Relaxed surfaces of BaBiLi (P63/mmc)

Miller indices refer to the conventional cell with roughly a = 4.9 Å, c = 8.8 Å. A slab's termination, or an adsorbate's site, needn't be the most stable one. Unless it was free, the lattice is the bulk crystal's, which may come from another functional.

A (10-10) slab (8 Ba, 8 Bi and 8 Li atoms), relaxed in r2SCAN+rVV10:
24
Lattice="4.8983 0 0 0 8.9145 0 0 0 34.1822" pbc="T T F"
Li 2.449 6.686 7.729
Bi 0 6.686 9.066
Ba 2.449 4.464 10.561
Ba 2.449 8.908 10.561
Bi 0 2.229 11.983
Li 0 6.686 11.976
Bi 2.449 6.686 13.425
Li 2.449 2.229 13.452
Ba 0 0.007 14.904
Ba 0 4.45 14.904
Bi 2.449 2.229 16.378
Li 2.449 6.686 16.355
Li 0 2.229 17.828
Bi 0 6.686 17.804
Ba 2.449 4.464 19.278
Ba 2.449 8.908 19.278
Li 0 6.686 20.73
Bi 0 2.229 20.757
Li 2.449 2.229 22.206
Bi 2.449 6.686 22.199
Ba 0 0.006 23.621
Ba 0 4.451 23.621
Bi 2.449 2.229 25.116
Li 0 2.229 26.453

A (10-10) slab (8 Ba, 8 Bi and 8 Li atoms), relaxed in r2SCAN+rVV10:
24
Lattice="4.8983 0 0 0 8.9145 0 0 0 32.7682" pbc="T T F"
Ba 0 4.062 8.154
Bi 2.449 1.908 8.915
Li 2.449 7.758 9.122
Li 0 0.593 9.264
Bi 0 6.831 10.379
Ba 2.449 4.504 11.833
Ba 2.449 0.269 12.183
Li 0 6.572 13.411
Bi 0 2.529 13.528
Bi 2.449 6.756 14.847
Li 2.449 2.668 14.99
Ba 0 0.196 16.26
Ba 0 4.653 16.508
Li 2.449 7.125 17.778
Bi 2.449 2.299 17.921
Bi 0 6.986 19.24
Li 0 2.114 19.358
Ba 2.449 4.726 20.586
Ba 2.449 0.046 20.936
Bi 0 2.374 22.39
Li 0 5.05 23.504
Li 2.449 3.301 23.646
Bi 2.449 6.365 23.853
Ba 0 8.519 24.614

A (10-12) slab (10 Ba, 10 Bi and 10 Li atoms), relaxed in r2SCAN+rVV10:
30
Lattice="4.8983 0 0 0 12.3065 0 0 0 29.1157" pbc="T T F"
Li 0 6.511 7.633
Ba 0 3.047 7.945
Bi 2.449 0.681 8.007
Ba 2.449 9.513 8.411
Bi 2.449 5.881 8.585
Li 0 12.075 8.913
Li 2.449 3.572 10.521
Bi 0 9.926 10.861
Ba 0 6.335 11.325
Ba 2.449 0.278 11.507
Bi 0 2.885 11.893
Li 2.449 8.954 11.933
Bi 2.449 7.088 13.995
Li 0 0.999 14.094
Ba 2.449 3.533 14.558
Ba 0 9.686 14.558
Li 0 6.067 15.022
Bi 2.449 12.284 15.12
Bi 0 4.181 17.223
Li 2.449 10.418 17.182
Ba 2.449 6.788 17.608
Ba 0 0.731 17.79
Bi 0 9.446 18.255
Li 2.449 3.494 18.595
Li 0 7.298 20.203
Bi 2.449 1.185 20.531
Ba 2.449 9.86 20.705
Bi 2.449 6.385 21.109
Ba 0 4.019 21.17
Li 0 0.555 21.483

A (10-11) slab (16 Ba, 16 Bi and 16 Li atoms), relaxed in r2SCAN+rVV10 with the first 18 atoms held:
48
Lattice="9.7966 0 0 2.4492 9.8724 0 0 0 31.1219" pbc="T T F"
Bi 4.898 4.822 13.327
Bi 9.797 4.822 13.327
Ba 2.449 2.202 13.646
Ba 7.347 2.202 13.646
Bi 2.449 9.454 13.965
Bi 7.347 9.454 13.965
Li 4.898 8.847 15.242
Li 9.797 8.847 15.242
Ba 2.449 6.227 15.561
Ba 7.347 6.227 15.561
Li 4.898 3.607 15.88
Li 9.797 3.607 15.88
Bi 2.449 2.999 17.157
Bi 7.347 2.999 17.157
Ba 4.898 0.379 17.476
Ba 9.797 0.379 17.476
Bi 4.898 7.632 17.795
Bi 9.797 7.632 17.795
Ba 0.231 0.065 7.872
Li 4.995 7.095 8.257
Li 9.654 7.857 8.469
Bi 2.451 6.758 9.259
Bi 7.35 6.719 9.443
Li 7.277 9.817 9.48
Bi 7.434 1.252 9.681
Ba 9.787 4.126 9.689
Ba 4.966 3.824 9.815
Bi 2.406 1.493 9.976
Li 9.779 0.808 11.296
Ba 4.929 8.145 11.706
Ba 9.762 8.136 11.768
Li 2.469 5.463 11.948
Li 7.339 5.541 12.063
Li 2.457 6.912 19.059
Li 7.328 6.991 19.173
Ba 4.868 4.308 19.416
Ba 9.831 4.318 19.354
Li 7.365 1.773 19.826
Bi 4.941 1.088 21.146
Ba 4.831 8.629 21.307
Bi 9.71 1.329 21.441
Ba 9.806 8.328 21.433
Li 2.52 2.636 21.642
Bi 2.446 5.735 21.679
Bi 7.346 5.695 21.863
Li 9.939 4.597 22.653
Li 4.801 5.359 22.865
Ba 7.116 2.516 23.25

A (10-13) slab (20 Ba, 20 Bi and 20 Li atoms), relaxed in r2SCAN+rVV10 with the first 18 atoms held:
60
Lattice="9.7966 0 0 2.4492 15.5378 0 0 0 27.969" pbc="T T F"
Li 2.449 7.551 12.565
Li 7.347 7.551 12.565
Ba 2.449 11.146 12.768
Ba 7.347 11.146 12.768
Li 2.449 14.741 12.97
Li 7.347 14.741 12.97
Bi 4.898 13.583 13.782
Bi 9.797 13.583 13.782
Ba 2.449 1.64 13.984
Ba 7.347 1.64 13.984
Bi 2.449 5.235 14.187
Bi 7.347 5.235 14.187
Li 4.898 4.077 14.999
Li 9.797 4.077 14.999
Ba 4.898 7.672 15.201
Ba 9.797 7.672 15.201
Li 4.898 11.267 15.404
Li 9.797 11.267 15.404
Li 4.898 4.512 7.757
Ba 9.802 2.638 7.874
Li 9.797 6.027 7.944
Bi 2.386 5.037 8.691
Bi 7.414 5.023 8.686
Ba 2.54 8.647 9.131
Ba 7.253 8.625 9.131
Bi 7.343 12.099 9.358
Bi 2.453 12.161 9.366
Li 9.803 11.024 9.937
Li 4.892 11.088 10.037
Ba 4.949 14.473 10.175
Ba 9.748 14.454 10.181
Li 2.571 2.646 10.326
Li 7.227 2.637 10.321
Bi 9.797 1.465 11.1
Bi 4.899 1.509 11.351
Ba 4.9 5.08 11.431
Ba 9.796 5.064 11.5
Bi 9.798 8.637 11.581
Bi 4.897 8.678 11.696
Bi 2.451 10.14 16.273
Bi 7.346 10.181 16.388
Ba 2.448 13.738 16.538
Ba 7.348 13.754 16.469
Bi 9.796 1.771 16.618
Bi 4.898 1.816 16.869
Li 2.327 0.634 17.643
Li 7.468 0.644 17.648
Ba 2.399 4.345 17.794
Ba 7.396 4.364 17.788
Li 2.456 7.73 17.932
Li 7.342 7.794 18.032
Bi 4.894 6.657 18.603
Bi 9.801 6.719 18.611
Ba 4.807 10.171 18.838
Ba 9.891 10.193 18.838
Bi 4.961 13.781 19.278
Bi 9.731 13.795 19.283
Li 7.347 12.791 20.025
Ba 4.893 0.642 20.095
Li 2.45 14.306 20.212

A (0001) slab (8 Ba, 8 Bi and 8 Li atoms), relaxed in r2SCAN+rVV10 with the first 14 atoms held:
24
Lattice="4.8983 0 0 0 8.4841 0 0 0 33.6291" pbc="T T F"
Ba 0 0 12.357
Ba 2.449 4.242 12.357
Li 2.449 1.414 14.586
Bi 0 2.828 14.586
Li 0 5.656 14.586
Bi 2.449 7.07 14.586
Ba 0 0 16.815
Ba 2.449 4.242 16.815
Bi 2.449 1.414 19.043
Li 0 2.828 19.043
Bi 0 5.656 19.043
Li 2.449 7.07 19.043
Ba 0 0 21.272
Ba 2.449 4.242 21.272
Ba 0 8.259 8.067
Li 0 3.017 9.593
Bi 2.449 1.375 9.815
Li 2.449 6.941 10.145
Bi 0 5.689 10.229
Bi 2.449 7.037 23.4
Li 0 5.785 23.484
Bi 0 2.867 23.814
Li 2.449 1.225 24.036
Ba 2.449 4.467 25.562

A (10-10) slab (12 Ba, 12 Bi and 12 Li atoms), relaxed in r2SCAN+rVV10 with the first 12 atoms held:
36
Lattice="4.8983 0 0 0 8.9145 0 0 0 42.6664" pbc="T T F"
Li 0 2.229 17.798
Bi 0 6.686 17.798
Ba 2.449 0 19.212
Ba 2.449 4.457 19.212
Bi 0 2.229 20.626
Li 0 6.686 20.626
Li 2.449 2.229 22.04
Bi 2.449 6.686 22.04
Ba 0 0 23.454
Ba 0 4.457 23.454
Bi 2.449 2.229 24.868
Li 2.449 6.686 24.868
Li 2.449 6.686 7.686
Bi 0 6.686 9.026
Ba 2.449 4.463 10.52
Ba 2.449 8.908 10.52
Bi 0 2.229 11.94
Li 0 6.686 11.938
Li 2.449 2.229 13.402
Bi 2.449 6.686 13.386
Ba 0 0.01 14.864
Ba 0 4.447 14.864
Bi 2.449 2.229 16.322
Li 2.449 6.686 16.321
Li 0 2.229 26.345
Bi 0 6.686 26.345
Ba 2.449 4.467 27.803
Ba 2.449 8.904 27.803
Bi 0 2.229 29.281
Li 0 6.686 29.264
Li 2.449 2.229 30.728
Bi 2.449 6.686 30.726
Ba 0 0.006 32.146
Ba 0 4.451 32.146
Bi 2.449 2.229 33.64
Li 0 2.229 34.98
